Relaxed structures from a DFT study of the Σ13 (431)[-111] symmetric tilt grain boundary in CsCl-type RuAl

They can include metastable forms and reference structures, such as a clean host or a free molecule. Learned potentials proposed many of the starting structures, and made any amorphous part.

One form of the boundary (44 Al and 44 Ru atoms), relaxed in r2SCAN:
88
Lattice="5.1668 0 0 -1.7223 8.7818 0 0 0 26.3385" pbc="T T T"
Al 0.589 7.189 0.005
Ru 3.191 7.204 0.015
Ru 1.514 0.813 0.647
Al 4.1 0.799 0.646
Al 0.626 3.168 1.216
Ru 3.206 3.153 1.206
Ru -0.22 5.517 1.821
Al 2.37 5.528 1.81
Ru 1.443 7.874 2.337
Al -1.133 7.873 2.351
Ru -0.206 1.487 2.966
Al 2.39 1.496 3.016
Ru 1.511 3.831 3.571
Al 4.086 3.813 3.576
Ru 3.235 6.176 4.14
Al 0.657 6.187 4.178
Al 2.306 8.552 4.54
Ru -0.277 8.576 4.703
Al 0.683 2.172 5.328
Ru 3.293 2.142 5.451
Ru -0.182 4.453 5.948
Al 2.376 4.487 5.895
Al -0.947 6.864 6.392
Ru 1.639 7.012 6.507
Al 2.038 0.547 6.936
Ru 4.63 0.34 6.981
Al 0.812 5.279 8.061
Ru 3.372 5.275 8.112
Ru 1.883 2.863 8.165
Al 4.463 2.9 8.215
Ru 0.304 0.582 9.154
Al 2.877 0.576 9.315
Ru 2.04 6.999 9.596
Al -0.563 6.994 9.755
Ru 0.15 4.573 10.263
Al 2.728 4.568 10.381
Al 1.169 2.291 10.83
Ru 3.745 2.274 10.813
Al 2.797 8.639 11.495
Ru 0.22 8.668 11.495
Al 1.102 6.294 11.986
Ru 3.674 6.296 12.048
Ru 1.932 3.929 12.645
Al -0.649 3.938 12.651
Ru 0.253 1.578 13.184
Al 2.855 1.593 13.175
Al -0.656 7.982 13.815
Ru 1.93 7.968 13.816
Ru 0.239 5.628 14.375
Al 2.818 5.614 14.385
Al 1.075 3.254 14.979
Ru 3.665 3.265 14.99
Ru 2.002 0.908 15.506
Al 4.577 0.909 15.52
Ru 3.65 7.295 16.135
Al 1.055 7.286 16.186
Al -0.641 4.969 16.746
Ru 1.933 4.95 16.74
Ru 0.209 2.606 17.31
Al 2.787 2.595 17.347
Al 1.139 0.229 17.709
Ru 3.722 0.206 17.872
Al 2.761 6.61 18.497
Ru 0.152 6.639 18.62
Al 1.069 4.295 19.065
Ru 3.626 4.329 19.118
Al 4.391 1.918 19.562
Ru 1.806 1.77 19.676
Al 1.407 8.235 20.105
Ru -1.185 8.442 20.15
Al 2.632 3.503 21.23
Ru 0.073 3.507 21.281
Ru 1.562 5.919 21.335
Al -1.019 5.882 21.384
Ru 3.141 8.2 22.324
Al 0.568 8.206 22.484
Ru 1.405 1.783 22.765
Al 4.007 1.788 22.924
Ru 3.294 4.209 23.432
Al 0.716 4.214 23.55
Ru -0.301 6.508 23.983
Al 2.275 6.491 23.999
Al 0.648 0.143 24.664
Ru 3.225 0.114 24.664
Ru -0.23 2.486 25.218
Al 2.343 2.488 25.155
Al 4.093 4.844 25.82
Ru 1.513 4.853 25.814

One form of the boundary (42 Al and 42 Ru atoms), relaxed in r2SCAN:
84
Lattice="5.1668 0 0 -1.7223 8.7818 0 0 0 25.1941" pbc="T T T"
Ru -1.298 8.614 0.001
Al 1.279 8.605 0.006
Al -0.431 2.195 0.589
Ru 2.153 2.195 0.589
Al 1.304 4.567 1.171
Ru 3.881 4.559 1.176
Ru 0.408 6.907 1.75
Al 2.999 6.925 1.759
Ru 3.885 0.512 2.349
Al 1.313 0.511 2.368
Ru 0.447 2.871 2.917
Al 3.029 2.862 2.911
Ru 2.189 5.223 3.539
Al -0.395 5.247 3.555
Al 1.243 7.548 3.991
Ru -1.337 7.606 4.107
Al 4.832 1.229 4.659
Ru 2.268 1.206 4.776
Al 1.3 3.522 5.164
Ru 3.895 3.558 5.302
Al 3.027 5.997 5.871
Ru 0.481 5.948 6.026
Al -0.672 8.315 6.301
Ru 1.881 8.327 6.35
Ru 2.742 3.936 7.424
Al 0.189 3.924 7.473
Ru 1.342 1.557 7.748
Al 3.889 1.606 7.903
Ru 3.034 7.949 8.472
Al 0.439 7.913 8.61
Ru 1.407 5.597 8.998
Al 3.971 5.62 9.116
Ru -0.476 3.215 9.667
Al 2.104 3.157 9.783
Ru 3.05 0.832 10.235
Al 0.466 0.856 10.219
Ru -0.414 7.262 10.857
Al 2.168 7.253 10.863
Al 0.451 4.901 11.406
Ru 3.023 4.903 11.425
Ru 1.269 2.516 12.024
Al 3.86 2.534 12.016
Al 2.165 0.176 12.603
Ru 4.742 0.168 12.598
Al -1.292 6.586 13.186
Ru 1.292 6.586 13.186
Ru -0.437 4.223 13.773
Al 2.141 4.215 13.768
Ru 3.037 1.875 14.347
Al 0.445 1.857 14.356
Ru -0.44 8.27 14.946
Al 2.132 8.271 14.965
Al 0.415 5.92 15.508
Ru 2.997 5.91 15.514
Ru 1.256 3.559 16.136
Al 3.84 3.535 16.152
Al 2.202 1.234 16.589
Ru 4.781 1.176 16.704
Al -1.388 7.552 17.256
Ru 1.176 7.576 17.374
Al 2.144 5.259 17.761
Ru -0.451 5.224 17.899
Al 0.417 2.785 18.468
Ru 2.964 2.833 18.623
Ru 1.564 0.455 18.947
Al 4.116 0.467 18.898
Ru 0.703 4.846 20.021
Al 3.255 4.858 20.07
Ru 2.103 7.224 20.346
Al -0.444 7.175 20.5
Ru 0.41 0.833 21.069
Al 3.006 0.869 21.207
Ru 2.038 3.185 21.595
Al -0.527 3.161 21.713
Ru 3.92 5.567 22.264
Al 1.341 5.624 22.38
Al 2.979 7.926 22.816
Ru 0.395 7.95 22.832
Al 1.277 1.529 23.46
Ru 3.859 1.519 23.454
Ru 0.421 3.879 24.022
Al 2.993 3.88 24.003
Al -0.416 6.248 24.613
Ru 2.175 6.266 24.621

One form of the boundary (46 Al and 46 Ru atoms), relaxed in r2SCAN:
92
Lattice="5.1668 0 0 -1.7223 8.7818 0 0 0 27.4073" pbc="T T T"
Ru 0.053 0.343 0.021
Al 2.634 0.341 0.024
Ru 1.813 2.713 0.627
Al 4.396 2.72 0.628
Al 0.952 5.078 1.231
Ru 3.532 5.073 1.242
Ru 0.096 7.44 1.817
Al 2.685 7.438 1.836
Al 0.934 1.033 2.319
Ru 3.521 1.026 2.35
Ru 0.094 3.393 3.011
Al 2.683 3.387 3.027
Al -0.805 5.724 3.542
Ru 1.795 5.724 3.572
Al 1.045 8.166 4.111
Ru -1.551 8.181 4.178
Al 4.274 1.688 4.63
Ru 1.723 1.644 4.692
Al 0.945 4.016 5.39
Ru 3.523 4.067 5.59
Al 2.876 6.481 5.701
Ru 0.276 6.46 5.783
Al -0.782 8.526 6.847
Al 2.499 2.049 6.904
Ru -0.091 2.066 6.911
Ru 1.805 8.463 6.873
Al -0.713 5.523 7.723
Ru 1.873 5.597 7.774
Ru 3.379 3.523 8.591
Al 0.819 3.403 8.73
Ru 1.654 0.981 9.016
Al 4.242 1.008 9.087
Ru 3.326 7.336 9.35
Al 0.753 7.442 9.466
Ru 1.677 5.127 10.302
Al -0.923 5.069 10.387
Ru -0.097 2.689 10.884
Al 2.489 2.663 10.879
Al 0.774 0.302 11.348
Ru 3.363 0.293 11.355
Ru -0.035 6.76 11.945
Al 2.564 6.782 11.981
Al 0.756 4.364 12.636
Ru 3.339 4.376 12.615
Ru 1.627 1.989 13.181
Al 4.202 1.997 13.187
Al 0.811 8.441 13.728
Ru 3.391 8.439 13.724
Al -0.952 6.062 14.332
Ru 1.632 6.069 14.331
Ru -0.087 3.708 14.946
Al 2.493 3.704 14.934
Al 0.759 1.344 15.54
Ru 3.348 1.342 15.521
Al 2.511 7.749 16.022
Ru -0.077 7.756 16.054
Al 0.761 5.395 16.731
Ru 3.35 5.389 16.714
Al 4.249 3.057 17.246
Ru 1.649 3.058 17.276
Al 2.399 0.616 17.815
Ru 4.995 0.601 17.881
Al -0.83 7.094 18.334
Ru 1.721 7.138 18.396
Al 2.499 4.766 19.094
Ru -0.079 4.714 19.293
Al 0.568 2.3 19.404
Ru 3.168 2.322 19.486
Ru 1.639 0.319 20.576
Al 4.226 0.256 20.551
Al 0.945 6.732 20.607
Ru 3.535 6.715 20.615
Al 4.158 3.259 21.427
Ru 1.572 3.185 21.477
Ru 0.066 5.259 22.294
Al 2.626 5.378 22.434
Ru 1.791 7.8 22.72
Al -0.797 7.774 22.791
Ru 0.119 1.446 23.053
Al 2.691 1.339 23.169
Ru 1.768 3.654 24.005
Al 4.368 3.712 24.091
Al 0.955 6.119 24.583
Ru 3.542 6.093 24.588
Ru 0.082 8.489 25.059
Al 2.67 8.48 25.052
Ru 3.479 2.022 25.649
Al 0.88 2 25.685
Ru 0.106 4.406 26.319
Al 2.689 4.418 26.34
Al -0.758 6.784 26.89
Ru 1.817 6.793 26.885

One form of the boundary (84 Al and 84 Ru atoms), relaxed in r2SCAN:
168
Lattice="10.3335 0 0 -1.7223 8.7818 0 0 0 25.0837" pbc="T T T"
Al 1.518 0.222 0.411
Ru 4.092 0.222 0.409
Al 6.685 0.227 0.438
Ru 9.253 0.22 0.391
Ru 0.639 2.549 1
Al 3.218 2.557 0.998
Ru 5.815 2.558 1.031
Al 8.398 2.537 1.064
Al -0.221 4.905 1.585
Ru 2.363 4.923 1.57
Al 4.953 4.931 1.581
Ru 7.523 4.904 1.554
Al 6.616 7.278 1.999
Ru -1.139 7.303 2.116
Al 1.47 7.327 2.097
Ru 4.05 7.315 2.123
Ru 2.391 0.9 2.831
Al 4.967 0.869 2.826
Al 10.144 0.898 2.782
Ru 7.574 0.842 2.913
Al 1.508 3.227 3.309
Ru 4.134 3.204 3.334
Al 6.707 3.221 3.346
Ru 9.29 3.19 3.392
Al 3.305 5.638 3.811
Al 8.487 5.597 3.798
Ru 0.723 5.697 3.915
Ru 5.893 5.731 3.95
Al -0.448 8.004 4.322
Al 4.633 7.931 4.403
Ru 7.267 7.882 4.415
Ru 2.124 7.874 4.574
Al 3.411 1.607 5.274
Ru 5.991 1.494 5.544
Ru 0.883 1.6 5.487
Al 8.628 1.687 5.504
Al 5.15 3.95 5.468
Al -0.007 4.037 5.502
Ru 2.552 4.02 5.497
Ru 7.687 4.077 5.574
Ru 3.963 6.092 6.372
Ru 8.065 8.238 6.603
Al 5.567 8.205 6.718
Al 0.273 8.27 6.711
Al 2.929 8.308 6.758
Ru 1.243 5.962 6.914
Ru 6.393 5.82 6.999
Al 8.988 5.874 7.082
Al 1.797 3.435 7.719
Ru 4.398 3.449 7.681
Ru 9.609 3.446 7.697
Al 7.005 3.433 7.808
Ru 2.964 1.168 8.178
Ru 8.046 1.163 8.206
Al 0.319 1.175 8.276
Al 5.534 1.24 8.404
Ru 4.46 7.526 8.818
Al 7.097 7.542 8.908
Ru -0.643 7.554 8.87
Al 1.863 7.538 9.004
Ru 2.871 5.235 9.232
Al 0.27 5.188 9.372
Al 5.419 5.179 9.371
Ru 7.994 5.2 9.411
Ru 1.113 2.839 10.024
Al 8.859 2.84 10.064
Al 3.69 2.864 10.056
Ru 6.276 2.856 10.087
Al 1.977 0.472 10.584
Ru 4.552 0.463 10.621
Al 7.142 0.467 10.591
Ru 9.717 0.473 10.602
Ru 1.059 6.858 11.237
Al 3.635 6.862 11.198
Ru 6.22 6.879 11.177
Al 8.805 6.882 11.197
Al 2.002 4.544 11.723
Ru -0.593 4.548 11.77
Ru 4.554 4.543 11.768
Al 7.154 4.55 11.793
Al 0.249 2.167 12.335
Ru 2.836 2.172 12.324
Al 5.412 2.162 12.369
Ru 7.996 2.163 12.366
Ru -0.641 8.561 12.933
Al 1.926 8.554 12.98
Ru 4.52 8.56 12.951
Al 7.094 8.56 12.952
Al 5.393 6.224 13.54
Ru 7.972 6.233 13.542
Al 0.213 6.245 13.606
Ru 2.796 6.224 13.573
Ru 1.089 3.878 14.096
Al 3.658 3.851 14.123
Ru 6.248 3.859 14.112
Al 8.832 3.877 14.127
Al 1.995 1.504 14.541
Al 7.141 1.455 14.639
Ru 4.562 1.466 14.665
Ru 9.75 1.479 14.658
Al -1.533 7.884 15.324
Al 3.644 7.913 15.368
Ru 6.22 7.881 15.372
Ru 1.037 7.94 15.455
Ru -0.678 5.592 15.933
Al 1.905 5.561 15.887
Ru 4.477 5.577 15.876
Al 7.103 5.555 15.851
Al 0.124 3.185 16.34
Al 5.306 3.143 16.353
Ru 2.719 3.051 16.492
Ru 7.888 3.085 16.457
Al 9.059 0.777 16.864
Al 3.978 0.851 16.945
Ru 1.344 0.9 16.956
Ru 6.487 0.908 17.115
Al 5.2 7.175 17.815
Al 8.619 4.744 18.044
Al 3.461 4.832 18.01
Ru 6.059 4.762 18.038
Al -0.017 7.095 18.046
Ru 7.728 7.182 18.029
Ru 0.924 4.705 18.116
Ru 2.62 7.288 18.086
Ru 4.648 2.69 18.914
Ru 0.546 0.544 19.145
Al 5.682 0.474 19.3
Al 8.338 0.512 19.253
Al 3.044 0.577 19.26
Ru 7.369 2.82 19.455
Ru 2.219 2.962 19.541
Al -0.376 2.908 19.624
Ru -0.998 5.336 20.239
Ru 4.213 5.333 20.223
Al 1.606 5.348 20.35
Al 6.815 5.347 20.261
Ru 0.565 7.619 20.748
Ru 5.647 7.613 20.72
Al 8.292 7.607 20.818
Al 3.078 7.542 20.946
Al 1.514 1.24 21.45
Ru 9.255 1.228 21.412
Ru 4.152 1.256 21.36
Al 6.748 1.244 21.546
Ru 5.74 3.547 21.774
Al 3.192 3.603 21.913
Al 8.341 3.594 21.914
Ru 0.617 3.582 21.953
Al -0.247 5.942 22.606
Ru 2.336 5.926 22.629
Al 4.922 5.918 22.597
Ru 7.498 5.943 22.566
Ru -1.106 8.309 23.144
Al 1.469 8.315 23.133
Al 6.634 8.31 23.126
Ru 4.059 8.319 23.163
Al -0.193 1.9 23.739
Ru 2.392 1.903 23.718
Al 4.977 1.919 23.74
Ru 7.552 1.924 23.779
Al 1.457 4.231 24.335
Ru 4.058 4.238 24.31
Al 6.609 4.238 24.265
Ru 9.204 4.234 24.312
Ru 0.615 6.618 24.907
Al 3.199 6.62 24.911
Ru 5.775 6.61 24.866
Al 8.362 6.615 24.877

The cleaved cell (42 Al and 42 Ru atoms, net moment 5.3 μB), relaxed in r2SCAN:
84
Lattice="5.1668 0 0 -1.7223 8.7818 0 0 0 38.1941" pbc="T T F"
Al 0.255 3.839 7.036
Ru 2.86 3.82 7.108
Al 3.941 1.479 7.603
Ru 1.355 1.575 7.556
Ru 3.024 7.942 8.111
Al 0.44 7.957 8.125
Ru 1.385 5.561 8.561
Al 3.953 5.611 8.711
Ru -0.472 3.218 9.324
Al 2.11 3.184 9.391
Al 0.432 0.843 9.875
Ru 3.016 0.842 9.902
Ru -0.405 7.276 10.443
Al 2.172 7.263 10.43
Al 0.451 4.917 11.011
Ru 3.028 4.911 11.035
Ru 1.277 2.533 11.642
Al 3.869 2.537 11.64
Al 2.144 0.176 12.232
Ru 4.726 0.165 12.22
Al -1.277 6.602 12.783
Ru 1.303 6.597 12.774
Ru -0.452 4.236 13.38
Al 2.129 4.229 13.386
Al 0.441 1.873 13.97
Ru 3.032 1.881 13.961
Ru -0.451 8.28 14.564
Al 2.119 8.275 14.586
Al 0.422 5.932 15.104
Ru 3 5.921 15.121
Ru 1.252 3.571 15.749
Al 3.836 3.545 15.766
Al 2.198 1.248 16.205
Ru 4.779 1.185 16.321
Al -1.398 7.561 16.87
Ru 1.169 7.587 16.988
Al 2.14 5.271 17.371
Ru -0.45 5.241 17.507
Al 0.415 2.796 18.078
Ru 2.96 2.848 18.24
Al 4.118 0.482 18.517
Ru 1.565 0.455 18.558
Ru 0.701 4.845 19.636
Al 3.255 4.875 19.678
Ru 2.099 7.241 19.956
Al -0.445 7.187 20.116
Ru 0.411 0.85 20.688
Al 3.002 0.881 20.823
Ru 2.029 3.196 21.205
Al -0.538 3.17 21.325
Ru 3.917 5.577 21.874
Al 1.337 5.638 21.989
Al 2.975 7.936 22.429
Ru 0.391 7.962 22.445
Al 1.282 1.541 23.09
Ru 3.861 1.531 23.073
Ru 0.41 3.89 23.63
Al 2.98 3.884 23.608
Al -0.421 6.264 24.225
Ru 2.171 6.272 24.233
Ru -1.313 8.627 24.814
Al 1.268 8.62 24.808
Al -0.416 2.211 25.411
Ru 2.164 2.206 25.42
Al 1.282 4.567 25.963
Ru 3.864 4.557 25.974
Ru 0.416 6.924 26.552
Al 3.008 6.928 26.554
Al 1.312 0.526 27.183
Ru 3.889 0.52 27.159
Ru 0.456 2.885 27.751
Al 3.032 2.872 27.764
Al -0.429 5.234 28.319
Ru 2.155 5.233 28.292
Al 1.249 7.575 28.803
Ru -1.333 7.609 28.87
Al 4.814 1.221 29.483
Ru 2.245 1.171 29.633
Al 1.301 3.567 30.07
Ru 3.885 3.552 30.083
Al 3.08 5.87 30.591
Ru 0.493 5.966 30.638
Ru 1.999 8.211 31.086
Al -0.606 8.231 31.158
